Relaxed structures from a DFT study of these cases:
- an O vacancy near the interface of amorphous HfO2 on amorphous InGa3Zn2O8
- an O vacancy with added F near the interface of amorphous HfO2 on amorphous InGa3Zn2O8

They can include metastable forms and reference structures, such as a clean host or a free molecule. Learned potentials proposed many of the starting structures, and made any amorphous part.

A periodic cell (FGa30Hf40In10O159Zn20, charge +1), relaxed in HSE06:
260
Lattice="11 0 0 0 11 0 0 0 25.96" pbc="T T T"
Ga 0.878 4.88 0.12
O 6.243 8.387 0.055
O 0.676 1.398 0.46
Ga 1.781 9.371 0.577
O 4.501 5.75 0.737
O 4.337 10.988 0.663
O 10.26 5.87 0.933
O 0.402 8.16 0.87
O 3.415 8.465 0.906
Zn 4.79 1.893 0.98
In 9.913 2.547 1.245
O 7.736 10.109 1.198
O 1.814 5.529 1.624
O 7.179 5.814 1.685
Zn 7.278 0.842 1.838
Zn 7.017 7.899 1.792
In 9.766 9.81 1.809
O 1.045 10.392 1.965
O 6.309 2.584 2.083
Zn 5.704 4.571 2.078
Ga 4.497 9.773 2.095
Ga 1.468 1.287 2.192
O 3.203 2.041 2.208
Ga 0.511 6.782 2.239
O 8.915 7.821 2.344
O 9.328 0.913 2.447
In 3.463 6.764 2.445
O 0.648 3.051 2.487
Ga 8.884 5.652 2.542
O 8.923 3.77 2.596
Zn 2.624 3.859 2.722
O 5.215 8.081 2.859
O 5.771 0.032 3.032
O 1.726 7.856 3.111
O 4.24 4.915 3.367
O 10.587 5.843 3.544
O 3.335 10.175 3.467
Zn 7.579 2.891 3.644
Zn 4.062 1 3.746
Ga 1.51 9.65 3.726
O 10.252 9.657 3.943
Ga 0.176 4.135 3.957
O 1.169 0.752 4.097
O 8.167 6.065 4.296
In 10.084 0.794 4.511
In 9.02 7.976 4.501
Ga 6.733 10.637 4.527
O 1.911 4.357 4.579
Ga 5.412 7.871 4.724
O 7.065 8.874 4.718
O 8.022 0.96 4.949
O 3.486 6.934 4.865
O 10.251 2.981 5.049
O 6.58 3.58 5.074
Ga 3.495 5.09 5.174
O 3.665 1.971 5.293
Ga 7.209 5.197 5.559
O 1.589 9.285 5.569
O 5.876 6.426 5.723
O 5.857 0.258 6.006
In 1.896 1.24 6.044
Ga 2.758 8.037 6.133
Zn 5.057 2.905 6.188
O 4.566 8.7 6.348
O 9.727 7.899 6.443
O 10.799 0.319 6.554
Zn 0.01 9.311 6.701
Ga 7.457 1.117 6.786
Ga 10.435 3.396 6.827
O 4.079 4.541 6.841
Ga 4.736 10.376 7.137
O 1.036 2.628 7.333
O 10.541 5.146 7.29
O 7.95 5.183 7.267
Zn 5.664 7.231 7.424
O 3.015 10.988 7.388
O 6.322 2.338 7.577
O 9.078 2.317 7.578
Ga 9.12 6.617 7.618
O 2.046 7.43 7.706
O 8.307 10.757 7.784
Ga 9.916 0.633 8.204
O 7.411 7.648 8.219
Zn 0.925 5.897 8.28
O 5.784 10.399 8.621
In 7.686 3.618 8.69
O 0.402 9.814 8.663
Ga 4.208 4.676 8.78
O 4.547 6.663 8.894
Ga 7.45 9.411 8.853
Ga 2.197 10.339 8.913
Zn 1.781 2.663 9.031
O 3.774 2.88 9.149
Zn 5.476 1.552 9.192
O 10.2 6.899 9.208
Ga 2.854 7.394 9.446
O 6.011 4.643 9.566
O 2.374 5.465 9.594
O 3.46 9.181 9.577
O 1.954 0.782 9.976
O 9.907 0.994 10.031
Ga 10.723 8.691 10.015
O 7.18 2.067 10.098
O 8.948 9.325 10.121
In 6.321 6.641 10.203
O 8.867 4.165 10.444
O 6.426 8.825 10.475
O 1.342 7.833 10.594
Ga 9.558 5.87 10.678
Ga 4.872 9.889 10.669
O 4.832 0.708 10.773
O 1.125 3.153 10.766
Ga 8.311 0.943 11.009
Zn 0.485 0.452 11.138
In 3.322 1.998 11.205
O 8.15 6.861 11.166
Ga 1.848 4.812 11.405
Zn 7.26 3.482 11.582
O 3.538 4.018 11.691
O 10.977 5.329 11.691
Ga 7.952 8.812 11.671
O 0.095 9.6 11.842
O 5.091 6.664 11.879
In 10.294 3.146 12.036
O 7.691 10.692 12.197
O 4.525 9.371 12.379
O 8.384 2.1 12.499
Ga 4.734 5.047 12.532
Ga 1.143 8.035 12.486
O 0.009 1.293 12.828
O 2.11 6.321 12.814
O 2.834 0.954 12.925
O 6.229 4.108 12.994
Zn 5.697 8.06 13.184
O 1.285 3.729 13.34
O 10.6 7.412 13.406
O 7.6 8.253 13.357
Zn 10.395 10.408 13.46
Zn 3.453 10.217 13.616
O 9.713 4.199 13.81
Hf 0.253 5.524 13.867
Hf 7.428 0.795 14.081
Hf 1.59 1.954 14.094
O 2.117 8.61 14.05
O 4.295 5.231 14.374
Zn 8.93 7.479 14.51
O 5.75 2.015 14.717
Hf 3.186 6.918 14.7
O 8.929 10.671 14.719
O 4.929 7.926 14.965
Hf 5.721 4.001 15.056
O 0.521 10.749 15.06
O 8.499 2.123 15.328
O 6.13 10.603 15.266
O 1.665 5.679 15.358
O 3.069 2.454 15.488
O 3.294 10.576 15.519
O 7.314 5.036 15.618
O 10.08 5.939 15.614
O 0.454 2.144 15.769
Hf 9.128 4.083 15.8
Hf 9.957 0.828 16.094
Hf 4.61 0.964 16.096
O 7.969 7.885 16.14
Hf 1.582 9.438 16.146
Hf 6.174 8.836 16.413
O 2.724 7.665 16.597
O 0.008 8.091 16.715
O 10.962 4.092 17.036
Hf 1.846 2.97 17.141
O 5.407 3.944 17.055
Hf 0.679 6.181 17.066
O 10.095 10.364 17.494
O 5.94 1.186 17.607
O 5.504 7.157 17.556
O 8.459 4.252 17.727
Hf 9.138 8.473 17.728
Hf 6.853 5.579 17.815
O 3.494 1.843 17.872
O 9.542 1.815 17.872
O 4.943 9.681 17.911
O 7.485 9.665 17.894
O 2.147 10.076 17.895
O 2.173 4.806 18.005
Hf 3.701 8.046 18.427
O 1.059 1.783 18.573
O 8.252 6.819 18.675
Hf 5.263 2.805 18.798
Hf 10.084 3.625 18.887
O 10.774 5.737 18.912
O 1.676 7.49 18.991
Hf 10.06 0.398 19.24
Hf 6.391 10.902 19.184
Hf 2.658 0.481 19.298
O 6.135 4.686 19.462
O 10.142 8.408 19.536
O 3.845 6.394 19.642
O 6.897 2.057 19.794
Hf 1.783 5.596 19.909
O 4.605 0.918 19.985
O 3.267 9.389 20.09
O 8.346 10.779 20.094
O 0.765 10.765 20.166
O 0.738 3.878 20.346
O 8.896 4.514 20.278
O 9.872 2.058 20.436
O 4.16 3.429 20.418
Hf 9.468 6.5 20.432
Hf 0.978 8.752 20.485
O 6.121 9.727 20.897
O 2.347 1.556 21.146
Hf 7.569 3.303 21.204
Hf 4.717 5.309 21.175
O 0.408 6.789 21.27
O 8.046 7.666 21.314
Hf 0.549 2.258 21.52
O 2.655 5.605 21.742
Hf 8.067 9.612 21.766
Hf 4.373 9.049 21.866
O 10.233 9.45 21.913
Hf 4.173 1.991 21.974
O 6.609 4.912 21.992
O 5.255 7.173 21.997
O 2.275 8.454 22.147
O 6.195 2.179 22.487
O 9.115 5.723 22.514
O 4.284 10.967 22.557
O 8.666 2.799 22.858
O 4.209 3.953 22.887
Hf 7.204 6.673 22.934
O 0.472 3.428 23.134
Hf 1.622 6.784 23.056
O 0.399 0.916 23.256
O 7.06 8.715 23.413
O 8.619 10.727 23.465
Hf 10.613 10.133 23.699
Hf 9.668 4.313 23.803
O 3.156 1.7 24.02
O 0.353 8.225 23.991
O 4.254 8.933 24.036
Hf 7.051 2.244 24.294
O 3.073 6.356 24.416
O 0.277 5.795 24.477
O 5.757 5.971 24.462
Hf 3.915 10.863 24.582
Hf 1.271 2.149 24.682
O 6.189 0.379 24.759
Hf 4.125 4.487 24.756
O 8.387 6.76 24.754
O 7.997 3.975 24.942
O 1.949 10.349 25.009
Hf 7.463 9.847 25.083
O 5.417 3.016 25.375
O 2.318 3.82 25.442
Hf 4.593 7.449 25.36
Hf 10.165 7.358 25.374
O 9.557 9.414 25.449
O 10.658 3.51 25.537
F 8.422 1.484 25.77
Zn 7.219 5.508 25.771
